Relaxed point defects in Mg3As2O8 (R-3m)

Each is one defect in a periodic cell, named by the atoms that it adds and removes. Nearby atoms may have rearranged, and its site needn't be the most stable one. Unless it was free, the lattice is the bulk crystal's, which may come from another functional.

As in place of one O atom (As13Mg18O47, charge +3), loosely relaxed in r2SCAN:
78
Lattice="-2.9896 1.726 -8.9258 -5.9791 -6.9041 -4.4629 -8.9687 5.1781 0" pbc="T T T"
As -14.923 -1.708 -12.811
O -11.99 -3.372 -12.266
O -9.117 -3.238 -12.283
O -16.302 -0.899 -12.315
O -13.426 -0.826 -12.292
Mg -7.505 -4.303 -11.216
Mg -12.024 -1.757 -10.932
Mg -13.584 0.936 -10.904
Mg -10.472 0.932 -10.931
O -7.573 -2.534 -10.05
O -5.98 0.012 -10.115
O -10.404 -2.524 -10.039
O -15.006 -0.153 -10.049
O -8.997 -0.084 -10.037
O -12.001 0.022 -9.971
O -13.351 2.713 -10.05
O -10.557 2.691 -10.02
As -8.976 -1.723 -9.618
As -11.961 3.504 -9.512
As -5.903 0.037 -8.378
As -12.029 0.038 -8.224
O -7.591 -4.44 -7.852
O -8.989 -1.717 -7.853
O -5.932 -1.569 -7.85
O -7.289 0.894 -7.9
O -4.526 0.845 -7.841
O -13.443 0.855 -7.816
O -11.955 3.463 -7.778
O -8.924 3.604 -7.817
O -11.983 -1.584 -7.728
O -10.602 0.811 -7.729
Mg -10.516 -2.748 -7.071
Mg -7.397 -2.638 -7.06
Mg -8.86 0.123 -7.076
Mg -5.995 -5.194 -6.66
Mg -4.48 -2.572 -6.659
Mg -7.492 2.618 -6.698
Mg -4.526 2.577 -6.716
Mg -11.94 5.181 -6.727
Mg -13.484 -2.504 -6.569
Mg -10.555 2.569 -6.569
O -6.11 -3.378 -5.653
O -3.003 1.718 -5.655
O -8.986 -3.515 -5.636
O -11.867 -3.389 -5.625
O -7.43 -0.819 -5.633
O -4.604 -0.784 -5.581
O -8.979 1.613 -5.626
O -6.029 1.628 -5.605
O -10.406 4.348 -5.574
O -7.609 4.34 -5.554
O -13.45 -0.737 -5.526
O -12.069 1.657 -5.523
As -11.918 -0.026 -5.065
As -5.975 0.033 -5.071
As -9.016 5.151 -5.049
As -8.994 -1.71 -4.596
As -6.066 -3.403 -3.942
As -2.988 1.638 -3.919
As -8.975 1.693 -3.887
O -4.746 -2.569 -3.355
O -7.648 -2.489 -3.427
O -8.989 -0.046 -3.37
O -2.998 0.041 -3.381
O -4.422 2.412 -3.438
O -10.364 2.483 -3.389
O -7.587 2.472 -3.355
O -6.066 -0.016 -3.338
O -8.98 5.165 -3.315
O -11.999 0.022 -3.239
Mg -3.017 -3.433 -2.29
Mg -4.496 -0.824 -2.251
Mg -10.46 4.295 -2.264
Mg -6.016 1.725 -2.235
O -1.626 0.924 -1.12
O -4.428 0.954 -1.143
O -8.971 3.383 -1.11
As -3.019 1.705 -0.611

As in place of one O atom (As13Mg18O47, charge +5), loosely relaxed in r2SCAN:
78
Lattice="-2.9896 1.726 -8.9258 -5.9791 -6.9041 -4.4629 -8.9687 5.1781 0" pbc="T T T"
As -14.911 -1.673 -12.813
O -9.013 -3.22 -12.393
O -11.951 -3.362 -12.279
O -16.264 -0.834 -12.281
O -13.397 -0.791 -12.293
Mg -7.43 -4.385 -10.96
Mg -5.899 -1.733 -10.957
Mg -12.012 -1.778 -10.914
Mg -13.469 0.87 -10.873
Mg -10.447 0.93 -10.913
O -7.538 -2.555 -10.052
O -10.35 -2.547 -10.128
O -8.948 -0.121 -10.121
O -5.971 0.042 -10.111
O -14.913 -0.168 -10.003
O -13.29 2.64 -10.004
O -10.511 2.674 -9.996
O -11.936 -0.015 -9.915
As -8.951 -1.739 -9.642
As -11.91 3.495 -9.511
As -5.91 0.087 -8.376
As -12.009 0.027 -8.167
O -7.632 -4.418 -7.906
O -9.008 -1.706 -7.891
O -5.972 -1.541 -7.906
O -7.299 0.93 -7.905
O -4.507 0.852 -7.861
O -13.428 0.846 -7.765
O -11.926 3.47 -7.78
O -8.896 3.643 -7.807
O -11.978 -1.582 -7.646
O -10.601 0.806 -7.645
Mg -10.506 -2.763 -7.075
Mg -7.427 -2.619 -7.082
Mg -8.841 0.121 -7.082
Mg -6.092 -5.185 -6.799
Mg -4.537 -2.492 -6.801
Mg -4.498 2.559 -6.753
Mg -10.457 2.626 -6.665
Mg -7.462 2.615 -6.692
Mg -11.938 5.184 -6.732
O -6.115 -3.375 -5.698
O -3.024 1.696 -5.65
O -7.598 -5.956 -5.618
O -8.971 -3.484 -5.633
O -11.866 -3.371 -5.619
O -7.451 -0.848 -5.631
O -4.621 -0.806 -5.618
O -8.994 1.602 -5.62
O -6.024 1.611 -5.617
O -10.385 4.346 -5.58
O -13.485 -0.743 -5.547
O -12.081 1.698 -5.543
O -7.572 4.309 -5.528
As -5.978 0.022 -5.084
As -8.984 5.113 -5.049
As -12.717 0.437 -4.698
As -9.028 -1.694 -4.631
As -6.176 -3.342 -3.979
As -3.033 1.624 -3.916
As -9 1.665 -3.889
O -4.713 -2.671 -3.463
O -7.69 -2.466 -3.452
O -9.005 -0.09 -3.374
O -6.056 -0.056 -3.353
O -2.996 0.025 -3.401
O -10.401 2.416 -3.356
O -4.458 2.405 -3.444
O -7.608 2.427 -3.345
O -8.97 5.137 -3.317
O -12.008 0.028 -3.222
Mg -4.467 -0.839 -2.289
Mg -10.462 4.293 -2.271
Mg -5.998 1.701 -2.231
Mg -7.505 4.286 -2.203
O -4.411 0.956 -1.156
O -8.96 3.367 -1.117
As -3.013 1.713 -0.622

As in place of one O atom (As13Mg18O47, charge +7), loosely relaxed in r2SCAN:
78
Lattice="-2.9896 1.726 -8.9258 -5.9791 -6.9041 -4.4629 -8.9687 5.1781 0" pbc="T T T"
As -14.903 -1.674 -12.901
O -13.273 -0.691 -12.41
O -8.975 -3.29 -12.287
O -16.212 -0.816 -12.331
O -11.931 -3.313 -12.208
Mg -7.444 -4.371 -10.998
Mg -5.915 -1.726 -10.996
Mg -13.475 0.875 -10.886
Mg -11.964 -1.822 -10.736
Mg -10.382 0.916 -10.731
O -5.93 0.037 -10.08
O -13.28 2.646 -10.051
O -10.309 -2.591 -10.017
O -7.482 -2.585 -10.01
O -14.914 -0.175 -10.048
O -8.888 -0.129 -10.015
O -10.506 2.704 -9.989
O -11.953 -0.003 -9.922
As -8.889 -1.769 -9.604
As -11.923 3.513 -9.529
As -5.882 0.087 -8.35
As -12.054 0.054 -8.181
O -8.99 -1.714 -7.863
O -7.263 0.949 -7.881
O -7.663 -4.412 -7.823
O -5.988 -1.519 -7.828
O -13.461 0.867 -7.758
O -4.489 0.857 -7.814
O -11.946 3.487 -7.796
O -8.845 3.672 -7.848
O -12.015 -1.563 -7.691
O -10.634 0.827 -7.688
Mg -10.545 -2.752 -7.22
Mg -8.868 0.149 -7.212
Mg -7.424 -2.618 -7.046
Mg -6.088 -5.176 -6.796
Mg -4.541 -2.497 -6.795
Mg -4.465 2.547 -6.703
Mg -10.459 2.644 -6.715
Mg -7.466 2.618 -6.69
Mg -11.918 5.186 -6.739
O -11.845 -3.355 -5.689
O -8.997 1.583 -5.689
O -6.085 -3.391 -5.62
O -6.076 1.564 -5.571
O -2.997 1.665 -5.617
O -10.392 4.336 -5.61
O -7.575 -5.885 -5.547
O -8.937 -3.24 -5.543
O -7.647 -0.994 -5.548
O -4.677 -0.853 -5.549
O -13.476 -0.773 -5.55
O -12.05 1.705 -5.547
O -7.596 4.296 -5.528
As -9.005 5.119 -5.066
As -5.982 0.008 -4.992
As -12.528 0.33 -4.798
As -8.764 -1.844 -4.395
As -8.995 1.662 -3.974
As -6.004 -3.438 -3.911
As -3.019 1.596 -3.886
O -9.04 -0.241 -3.495
O -4.63 -2.665 -3.358
O -2.987 0.004 -3.353
O -10.392 2.369 -3.405
O -7.606 2.372 -3.385
O -4.456 2.361 -3.42
O -7.554 -2.541 -3.308
O -6.089 -0.092 -3.283
O -11.968 0.005 -3.255
O -8.993 5.149 -3.333
Mg -10.45 4.275 -2.276
Mg -7.52 4.283 -2.25
Mg -4.438 -0.859 -2.243
Mg -6 1.704 -2.226
O -4.387 1.027 -1.107
O -8.951 3.38 -1.144
As -2.993 1.723 -0.529

As in place of one O atom (As13Mg18O47, charge -1), loosely relaxed in r2SCAN:
78
Lattice="-2.9896 1.726 -8.9258 -5.9791 -6.9041 -4.4629 -8.9687 5.1781 0" pbc="T T T"
O -9.036 -3.254 -12.206
O -13.596 -1.033 -12.158
Mg -16.395 0.801 -11.241
Mg -11.989 -1.808 -11.126
Mg -13.471 0.873 -11.061
O -7.413 -2.622 -10.165
O -8.871 -5.173 -10.051
O -5.937 -0.087 -10.052
O -10.381 -2.567 -10.021
O -14.909 -0.114 -9.966
O -8.944 -0.065 -10.016
O -11.957 0 -10.008
O -13.336 2.614 -9.97
O -13.48 -2.547 -9.928
As -8.843 -1.786 -9.88
O -10.518 2.591 -9.932
As -14.891 -1.735 -9.456
As -11.925 3.409 -9.459
As -5.847 0.011 -8.313
As -12.095 0.079 -8.274
O -8.888 -1.765 -8.195
As -9.006 5.032 -8.227
O -7.191 0.934 -7.908
Mg -10.558 -2.721 -7.817
Mg -8.903 0.15 -7.783
O -4.432 0.745 -7.791
O -7.62 -4.386 -7.705
O -14.898 -1.726 -7.719
O -5.994 -1.569 -7.708
O -12.054 -1.52 -7.71
O -10.693 0.841 -7.704
O -13.47 0.873 -7.74
O -11.935 3.409 -7.721
O -8.98 3.431 -7.675
O -10.369 5.917 -7.731
O -5.958 3.36 -7.622
Mg -7.636 -2.5 -6.865
Mg -4.506 2.469 -6.657
Mg -6.059 -5.201 -6.574
Mg -4.506 -2.508 -6.575
Mg -11.901 5.143 -6.62
Mg -13.461 -2.554 -6.468
Mg -7.38 2.505 -6.541
Mg -10.5 2.58 -6.466
O -9.613 -2.794 -6.08
O -8.358 -0.657 -6.06
O -6.128 -3.364 -5.614
O -4.351 -0.795 -5.484
O -13.459 -0.747 -5.463
O -5.898 1.532 -5.536
O -12.064 1.678 -5.457
O -8.943 1.848 -5.469
O -10.318 4.386 -5.498
As -9.5 -1.435 -5.053
As -11.926 -0.017 -5.097
As -8.812 -5.124 -5.014
As -5.946 -0.154 -5.017
As -6.076 -3.399 -3.893
As -2.934 1.601 -3.849
As -8.86 1.824 -3.77
O -4.405 2.306 -3.451
O -7.488 -2.582 -3.342
O -4.699 -2.632 -3.269
O -11.913 -0.027 -3.288
O -2.863 0.008 -3.329
O -10.306 2.567 -3.273
O -5.888 0.032 -3.163
O -8.898 0.201 -3.237
O -7.463 2.602 -3.214
Mg -11.878 1.716 -2.318
Mg -7.418 -0.793 -2.203
Mg -4.392 -0.777 -2.189
Mg -10.404 4.282 -2.157
Mg -5.857 1.692 -2.078
O -4.27 0.9 -1.074
O -1.489 0.712 -1.023
O -8.959 3.293 -1.036
O -6.082 3.365 -0.998

As in place of one O atom (As13Mg18O47, charge +2, atomic moments summing to 0.8 μB), loosely relaxed in r2SCAN:
78
Lattice="-2.9896 1.726 -8.9258 -5.9791 -6.9041 -4.4629 -8.9687 5.1781 0" pbc="T T T"
O -11.978 -3.372 -12.273
O -8.944 -3.404 -12.324
O -13.548 -0.823 -12.304
Mg -10.456 -4.312 -11.229
Mg -16.458 0.857 -11.212
Mg -12.039 -1.718 -10.966
Mg -10.512 0.926 -10.964
Mg -13.602 0.946 -10.878
O -10.392 -2.513 -10.107
O -9.001 -0.101 -10.105
O -5.975 0.011 -10.1
O -7.567 -2.539 -10.048
O -15.021 -0.146 -10.032
O -13.364 2.722 -10.034
O -10.571 2.683 -10.032
O -12.028 0.039 -9.936
As -8.971 -1.727 -9.63
As -11.965 3.508 -9.514
As -5.92 0.028 -8.368
As -9.002 5.183 -8.357
As -12.011 0.029 -8.204
O -8.986 -1.719 -7.864
O -7.31 0.887 -7.896
O -7.597 -4.419 -7.833
O -5.954 -1.574 -7.833
O -13.426 0.846 -7.802
O -4.535 0.831 -7.84
O -11.957 3.461 -7.781
O -8.945 3.589 -7.821
O -10.381 5.979 -7.843
O -11.95 -1.602 -7.733
O -10.569 0.794 -7.734
Mg -10.492 -2.746 -7.017
Mg -7.397 -2.638 -6.954
Mg -8.849 0.101 -7.021
Mg -7.477 2.624 -6.707
Mg -11.962 5.176 -6.709
Mg -5.978 -5.193 -6.642
Mg -4.472 -2.586 -6.641
Mg -13.474 -2.513 -6.601
Mg -10.541 2.567 -6.6
O -6.024 -3.428 -5.662
O -8.995 -3.522 -5.627
O -11.901 -3.418 -5.632
O -13.416 -0.758 -5.554
O -7.43 -0.809 -5.626
O -4.602 -0.787 -5.582
O -12.033 1.641 -5.551
O -6.016 1.628 -5.616
O -8.972 1.657 -5.633
O -3 1.714 -5.639
O -10.403 4.343 -5.579
O -7.609 4.358 -5.565
As -11.878 -0.047 -5.079
As -5.982 0.028 -5.081
As -9.021 5.154 -5.051
As -9.101 -1.648 -4.548
As -5.92 -3.488 -3.893
As -2.989 1.656 -3.907
As -8.993 1.75 -3.895
O -4.517 -2.637 -3.395
O -8.043 -2.261 -3.352
O -9.054 0.058 -3.382
O -2.991 0.055 -3.379
O -4.426 2.433 -3.433
O -10.371 2.546 -3.379
O -7.584 2.497 -3.359
O -6.06 -0.027 -3.346
O -8.978 5.169 -3.318
O -11.986 0.014 -3.237
Mg -4.485 -0.874 -2.301
Mg -11.963 1.739 -2.285
Mg -6.014 1.709 -2.244
Mg -10.467 4.317 -2.246
O -4.42 0.941 -1.154
O -1.622 0.922 -1.119
O -8.965 3.385 -1.115
As -3.018 1.709 -0.619

As in place of one O atom (As13Mg18O47, charge +4, atomic moments summing to 0.8 μB), loosely relaxed in r2SCAN:
78
Lattice="-2.9896 1.726 -8.9258 -5.9791 -6.9041 -4.4629 -8.9687 5.1781 0" pbc="T T T"
As -14.91 -1.705 -12.811
O -11.982 -3.367 -12.266
O -9.108 -3.233 -12.289
O -16.281 -0.882 -12.311
O -13.411 -0.814 -12.297
Mg -7.507 -4.322 -11.159
Mg -12.02 -1.765 -10.935
Mg -13.545 0.913 -10.9
Mg -10.462 0.931 -10.934
O -7.561 -2.542 -10.06
O -5.976 0.024 -10.116
O -10.399 -2.527 -10.044
O -14.984 -0.144 -10.041
O -8.991 -0.089 -10.041
O -11.979 0.009 -9.951
O -13.347 2.688 -10.042
O -10.552 2.681 -10.012
As -8.968 -1.729 -9.629
As -11.958 3.497 -9.517
As -5.898 0.057 -8.382
As -12.018 0.031 -8.212
O -7.608 -4.434 -7.868
O -8.988 -1.718 -7.868
O -5.945 -1.554 -7.868
O -7.281 0.914 -7.906
O -13.424 0.844 -7.769
O -4.514 0.851 -7.847
O -11.951 3.462 -7.783
O -8.914 3.608 -7.814
O -11.976 -1.57 -7.656
O -10.611 0.799 -7.659
Mg -10.504 -2.768 -7.094
Mg -7.402 -2.634 -7.075
Mg -8.837 0.123 -7.1
Mg -6.048 -5.185 -6.719
Mg -4.515 -2.53 -6.72
Mg -7.482 2.617 -6.691
Mg -4.525 2.573 -6.717
Mg -11.941 5.185 -6.736
Mg -13.494 -2.558 -6.606
Mg -10.512 2.606 -6.608
O -6.1 -3.384 -5.668
O -3.01 1.709 -5.655
O -8.97 -3.498 -5.633
O -11.861 -3.376 -5.623
O -7.437 -0.842 -5.633
O -4.607 -0.794 -5.592
O -8.988 1.6 -5.624
O -6.034 1.614 -5.607
O -10.4 4.355 -5.579
O -13.511 -0.751 -5.483
O -12.085 1.721 -5.483
O -7.599 4.342 -5.545
As -5.974 0.023 -5.07
As -9.009 5.152 -5.054
As -12.109 0.088 -5.005
As -8.967 -1.726 -4.617
As -6.074 -3.399 -3.954
As -3.002 1.626 -3.921
As -8.972 1.68 -3.887
O -4.746 -2.58 -3.361
O -7.668 -2.479 -3.447
O -8.993 -0.066 -3.375
O -2.997 0.03 -3.387
O -4.435 2.396 -3.443
O -10.369 2.456 -3.385
O -7.587 2.459 -3.352
O -11.997 0.021 -3.254
O -6.067 -0.027 -3.34
O -8.976 5.163 -3.319
Mg -4.492 -0.823 -2.253
Mg -10.464 4.293 -2.273
Mg -3.002 -3.424 -2.231
Mg -6.01 1.716 -2.23
O -1.62 0.931 -1.13
O -4.418 0.964 -1.145
O -8.974 3.375 -1.115
As -3.011 1.707 -0.608

As in place of one O atom (As13Mg18O47, charge +6, atomic moments summing to 0.8 μB), loosely relaxed in r2SCAN:
78
Lattice="-2.9896 1.726 -8.9258 -5.9791 -6.9041 -4.4629 -8.9687 5.1781 0" pbc="T T T"
As -14.896 -1.679 -12.84
O -9.009 -3.256 -12.321
O -16.231 -0.833 -12.294
O -13.341 -0.768 -12.326
O -11.936 -3.342 -12.24
Mg -7.444 -4.375 -10.985
Mg -5.911 -1.724 -10.982
Mg -13.47 0.872 -10.863
Mg -11.985 -1.797 -10.835
Mg -10.414 0.922 -10.834
O -10.337 -2.564 -10.056
O -8.928 -0.122 -10.054
O -5.946 0.038 -10.089
O -7.513 -2.568 -10.027
O -14.917 -0.166 -10.016
O -13.289 2.644 -10.019
O -10.51 2.681 -9.988
O -11.938 -0.011 -9.911
As -8.923 -1.753 -9.615
As -11.916 3.5 -9.513
As -5.884 0.086 -8.358
As -12.016 0.035 -8.17
O -7.639 -4.423 -7.86
O -8.99 -1.715 -7.865
O -5.966 -1.533 -7.864
O -7.273 0.931 -7.883
O -4.489 0.854 -7.83
O -11.927 3.474 -7.781
O -8.865 3.647 -7.82
O -13.427 0.849 -7.743
O -11.983 -1.574 -7.649
O -10.606 0.809 -7.649
Mg -10.518 -2.764 -7.136
Mg -7.406 -2.628 -7.077
Mg -8.843 0.133 -7.136
Mg -6.082 -5.186 -6.791
Mg -4.529 -2.497 -6.791
Mg -10.436 2.64 -6.693
Mg -7.456 2.613 -6.68
Mg -4.483 2.55 -6.715
Mg -11.922 5.182 -6.728
O -6.088 -3.388 -5.655
O -7.576 -5.929 -5.582
O -11.845 -3.367 -5.639
O -8.93 -3.395 -5.586
O -7.507 -0.923 -5.588
O -4.638 -0.832 -5.581
O -8.987 1.586 -5.64
O -6.044 1.581 -5.587
O -3.007 1.679 -5.626
O -10.381 4.339 -5.588
O -13.48 -0.772 -5.531
O -12.051 1.708 -5.529
O -7.577 4.311 -5.527
As -8.99 5.118 -5.051
As -5.973 0.006 -5.034
As -12.57 0.355 -4.768
As -8.876 -1.782 -4.524
As -6.071 -3.398 -3.938
As -3.02 1.602 -3.896
As -8.989 1.656 -3.916
O -4.675 -2.651 -3.392
O -7.631 -2.497 -3.399
O -9.002 -0.146 -3.408
O -2.986 0.009 -3.371
O -10.388 2.391 -3.368
O -7.596 2.4 -3.357
O -4.446 2.382 -3.421
O -6.066 -0.074 -3.313
O -8.972 5.14 -3.319
O -11.98 0.012 -3.237
Mg -4.45 -0.846 -2.253
Mg -10.45 4.281 -2.267
Mg -5.992 1.698 -2.217
Mg -7.505 4.267 -2.228
O -4.388 0.991 -1.125
O -8.949 3.369 -1.124
As -2.989 1.716 -0.572

As in place of one Mg atom (As13Mg17O48, charge +3), relaxed in r2SCAN:
78
Lattice="-2.9896 1.726 -8.9258 -5.9791 -6.9041 -4.4629 -8.9687 5.1781 0" pbc="T T T"
O -11.897 -3.45 -12.298
O -8.984 -3.388 -12.289
O -16.325 -0.899 -12.316
O -13.523 -0.936 -12.298
Mg -13.447 0.869 -11.259
Mg -11.957 -1.725 -11.179
Mg -16.442 0.864 -11.178
Mg -5.973 -1.75 -11.111
O -10.395 -2.515 -10.056
O -14.932 -0.061 -10.065
O -8.981 -0.106 -10.08
O -12.02 -0.002 -10.059
O -5.979 0.001 -10.067
O -10.529 2.629 -10.064
O -8.902 -5.185 -10.041
O -7.59 -2.553 -10.038
O -13.541 -2.526 -10.012
O -13.348 2.591 -10.048
As -14.942 -1.684 -9.632
As -8.986 -1.716 -9.551
As -11.944 3.42 -9.573
As -12.028 -0.055 -8.339
As -5.992 0.032 -8.32
As -8.952 5.167 -8.342
O -10.241 -4.367 -7.818
O -7.355 -4.419 -7.773
O -8.994 -1.708 -7.802
O -12.053 -1.642 -7.793
O -5.982 -1.596 -7.832
O -13.578 0.76 -7.772
O -10.692 0.813 -7.817
O -7.407 0.823 -7.828
O -4.589 0.861 -7.844
O -11.957 3.451 -7.825
O -8.955 3.558 -7.812
O -14.947 -1.589 -7.723
Mg -11.965 5.202 -6.781
Mg -10.464 -2.588 -6.715
Mg -7.458 -2.485 -6.731
Mg -4.504 -2.482 -6.735
As -14.947 0.002 -6.715
Mg -8.984 0.018 -6.712
Mg -10.472 2.613 -6.717
Mg -7.473 2.57 -6.716
Mg -4.49 2.585 -6.633
O -7.346 -5.937 -5.658
O -5.979 -3.586 -5.705
O -13.574 -0.758 -5.658
O -8.875 -3.537 -5.636
O -10.687 -0.811 -5.61
O -7.371 -0.797 -5.589
O -4.563 -0.78 -5.599
O -5.98 1.645 -5.575
O -12.056 1.652 -5.645
O -9.002 1.723 -5.625
O -10.373 4.401 -5.56
As -8.898 -5.125 -5.093
As -5.972 0.021 -5.089
As -12.028 0.066 -5.11
As -8.976 1.706 -3.878
As -2.921 1.662 -3.857
As -5.983 -3.491 -3.796
O -4.573 -2.672 -3.406
O -7.385 -2.65 -3.417
O -12.025 0.008 -3.389
O -8.967 0.082 -3.392
O -10.385 2.507 -3.368
O -7.577 2.524 -3.378
O -5.946 0.003 -3.342
O -2.891 0.075 -3.323
Mg -7.474 -0.844 -2.25
Mg -5.962 1.708 -2.255
Mg -4.475 -0.887 -2.249
Mg -10.444 4.207 -2.232
Mg -7.49 4.21 -2.234
O -5.953 3.434 -1.164
O -4.256 0.913 -1.149
O -8.966 3.322 -1.134

One interstitial Mg atom (As26Mg40O104, charge +2), relaxed in r2SCAN:
170
Lattice="-11.9582 3.452 -4.4629 -8.9687 -8.6301 4.4629 -2.9896 12.0822 4.4629" pbc="T T T"
O -10.36 2.53 -3.352
O -13.533 2.541 -3.337
O -11.95 5.291 -3.346
Mg -11.931 1.723 -2.232
Mg -5.989 1.734 -2.23
Mg -13.438 4.337 -2.23
Mg -10.453 4.315 -2.247
Mg -13.45 9.49 -2.232
O -17.945 -1.838 -1.116
O -14.949 -1.744 -1.142
O -16.361 0.911 -1.126
O -13.534 0.909 -1.126
O -10.361 0.911 -1.118
O -7.554 0.915 -1.121
O -4.386 0.949 -1.098
O -8.961 3.348 -1.123
O -14.947 3.36 -1.125
O -11.941 3.458 -1.142
O -5.975 3.463 -1.133
O -13.351 6.1 -1.111
O -10.539 6.097 -1.111
O -11.942 8.532 -1.108
O -14.943 8.635 -1.126
O -13.518 11.258 -1.12
As -14.947 1.727 -0.675
As -17.938 -3.46 -0.621
As -8.96 1.728 -0.622
As -2.988 1.768 -0.596
As -11.945 6.908 -0.617
As -14.909 12.061 -0.597
As -14.946 -1.772 0.596
As -8.976 -1.728 0.622
As -17.974 3.473 0.598
As -11.92 3.473 0.596
As -5.977 3.466 0.617
As -14.94 8.623 0.623
As -8.927 8.652 0.603
O -17.93 -3.454 1.127
O -11.961 -3.464 1.134
O -14.945 -3.378 1.121
O -8.975 -3.348 1.123
O -13.55 -0.95 1.099
O -19.517 -0.908 1.121
O -16.343 -0.95 1.097
O -10.382 -0.915 1.12
O -7.575 -0.911 1.118
O -4.403 -0.91 1.127
O -14.946 1.725 1.076
O -8.97 1.732 1.126
O -2.987 1.743 1.143
O -5.98 1.844 1.111
O -17.961 1.852 1.1
O -11.932 1.853 1.097
O -19.366 4.275 1.122
O -16.564 4.272 1.099
O -13.329 4.274 1.098
O -10.53 4.278 1.12
O -7.383 4.279 1.108
O -4.572 4.278 1.112
O -17.941 6.898 1.128
O -11.945 6.906 1.133
O -14.942 6.999 1.121
O -8.924 7.047 1.118
O -5.979 6.964 1.14
O -16.348 9.429 1.118
O -13.538 9.434 1.123
O -10.314 9.458 1.12
O -7.476 9.489 1.12
O -14.934 12.071 1.142
O -11.946 12.175 1.111
Mg -16.492 0.831 2.02
Mg -13.399 0.832 2.017
Mg -14.944 3.511 2.019
Mg -16.443 -4.319 2.233
Mg -13.452 -4.316 2.232
Mg -10.461 -4.312 2.231
Mg -7.483 -4.316 2.248
Mg -17.949 -1.732 2.227
Mg -11.946 -1.735 2.23
Mg -6.005 -1.724 2.233
Mg -19.443 0.857 2.23
Mg -10.452 0.855 2.227
Mg -7.479 0.871 2.216
Mg -4.496 0.887 2.231
Mg -20.926 3.451 2.232
Mg -8.966 3.453 2.233
Mg -2.985 3.461 2.248
Mg -19.433 6.043 2.234
Mg -10.463 6.04 2.232
Mg -7.475 6.026 2.234
Mg -4.485 6.028 2.236
Mg -16.44 6.053 2.228
Mg -13.45 6.054 2.23
Mg -17.94 8.621 2.217
Mg -11.96 8.629 2.23
Mg -16.43 11.195 2.233
Mg -13.447 11.21 2.246
Mg -10.473 11.227 2.236
Mg -5.982 8.57 2.445
Mg -7.526 11.249 2.448
O -11.959 -5.255 3.343
O -8.974 -5.176 3.337
O -16.34 -2.48 3.343
O -13.556 -2.479 3.345
O -17.883 0.03 3.323
O -14.949 -0.006 3.343
O -12.01 0.03 3.322
O -5.993 0.011 3.322
O -19.283 2.622 3.346
O -16.445 2.591 3.345
O -13.448 2.593 3.343
O -10.61 2.623 3.343
O -7.387 2.647 3.34
O -4.578 2.653 3.346
O -17.891 5.033 3.344
O -12.002 5.034 3.345
O -14.946 5.116 3.323
O -5.983 5.082 3.343
O -20.918 5.168 3.329
O -8.98 5.175 3.331
O -19.525 7.812 3.341
O -10.397 7.803 3.343
O -11.955 10.349 3.336
O -10.386 -2.527 3.356
O -7.576 -2.53 3.353
O -8.979 -0.093 3.352
O -16.354 7.804 3.352
O -13.543 7.802 3.356
O -7.597 7.807 3.366
O -4.361 7.81 3.365
O -14.945 10.237 3.353
O -8.993 10.227 3.367
O -5.979 10.356 3.388
As -8.979 -1.716 3.847
As -5.985 3.458 3.842
As -14.948 8.615 3.847
As -14.949 -1.681 3.86
As -17.895 3.428 3.862
As -11.997 3.429 3.86
As -9.006 8.606 3.867
Mg -14.946 1.725 4.463
As -8.966 -5.17 5.085
As -11.997 0.022 5.065
As -14.945 5.131 5.066
As -20.915 5.168 5.079
As -8.98 5.171 5.081
As -5.979 10.355 5.14
O -10.37 -4.361 5.586
O -8.976 -1.717 5.597
O -12.002 -1.582 5.582
O -10.61 0.829 5.581
O -13.447 0.859 5.581
O -17.883 3.421 5.605
O -12.01 3.422 5.604
O -14.944 3.457 5.583
O -8.982 3.548 5.571
O -16.338 5.929 5.581
O -13.554 5.931 5.583
O -19.508 5.979 5.57
O -10.385 5.984 5.575
O -7.574 5.98 5.575
O -8.985 8.623 5.606
O -5.98 8.722 5.589
Mg -10.45 2.594 6.696
Mg -11.944 5.183 6.699
Mg -7.488 7.744 6.694
Mg -13.402 2.62 6.907
O -11.933 1.599 7.827
O -13.549 4.4 7.829
O -10.377 4.359 7.806
